Relaxed structures: Pm-3m YZn(100) on Fm-3m Co(100)

1 cell of YZn(100) on 2 of Co(100), with [001] along [001]; the film is strained by −1.4% and −1.4% in the plane and +1.4% along its normal. The learned potential PET-MAD placed the film on the substrate, for up to three pairs of terminations. DFT then relaxed up to 6 Å on each side of the interface, with the rest of the substrate held and the rest of the film rigid, and the same atoms of each slab alone.

The interface (14 Co, 4 Y and 4 Zn atoms), relaxed in r2SCAN+rVV10:
22
Lattice="2.4765 2.4765 0 -2.4765 2.4765 0 0 0 38.4" pbc="T T F"
Co 0 0 7.189
Co 0 2.477 7.189
Co -1.238 1.238 8.94
Co 1.238 1.238 8.94
Co 0 0 10.691
Co 0 2.477 10.691
Co -1.238 1.238 12.442
Co 1.238 1.238 12.442
Co 0.001 0.001 14.178
Co 0.001 2.477 14.178
Co -1.237 1.239 15.917
Co 1.24 1.239 15.898
Co 0.002 0.002 17.611
Co 0.002 2.478 17.611
Zn 1.241 1.241 19.283
Y -1.235 1.241 20.652
Zn 1.242 1.242 22.399
Y -1.234 1.243 24.195
Zn 1.243 1.243 25.996
Y -1.234 1.241 27.774
Zn -1.234 3.718 29.634
Y -1.234 1.236 31.304

The strained slab of Pm-3m YZn(100) alone (4 Y and 4 Zn atoms), relaxed in r2SCAN+rVV10:
8
Lattice="2.4765 2.4765 0 -2.4765 2.4765 0 0 0 25.6" pbc="T T F"
Zn -1.235 3.715 6.51
Y -1.235 1.238 8.253
Zn -1.236 3.716 10.08
Y -1.236 1.24 11.875
Zn 1.241 1.24 13.677
Y -1.236 1.238 15.455
Zn -1.236 3.715 17.315
Y 1.241 3.709 18.985

The interface (14 Co, 4 Y and 4 Zn atoms), relaxed in r2SCAN+rVV10:
22
Lattice="2.4765 2.4765 0 -2.4765 2.4765 0 0 0 38.4" pbc="T T F"
Co 0 0 6.66
Co 0 2.477 6.66
Co -1.238 1.238 8.412
Co 1.238 1.238 8.412
Co 0 0 10.163
Co 0 2.477 10.163
Co -1.238 1.238 11.914
Co 1.238 1.238 11.914
Co -0.001 2.476 13.657
Co 2.476 2.476 13.657
Co 1.236 1.238 15.355
Co 1.237 3.715 15.369
Co -0.002 2.478 17.114
Co 2.474 2.475 17.114
Y -1.232 1.237 19.387
Zn -1.234 3.713 21.295
Y -1.235 1.237 22.976
Zn -1.236 3.713 24.715
Y -1.236 1.237 26.516
Zn -1.233 3.715 28.308
Y 1.24 3.708 30.119
Zn -1.234 3.709 31.771

The strained slab of Pm-3m YZn(100) alone (4 Y and 4 Zn atoms), relaxed in r2SCAN+rVV10:
8
Lattice="2.4765 2.4765 0 -2.4765 2.4765 0 0 0 25.6" pbc="T T F"
Y -1.229 1.237 6.675
Zn -1.229 3.713 8.329
Y -1.229 1.238 10.151
Zn -1.229 3.714 11.93
Y -1.229 1.237 13.731
Zn -1.227 3.716 15.523
Y -1.23 1.232 17.334
Zn -1.228 3.709 18.987
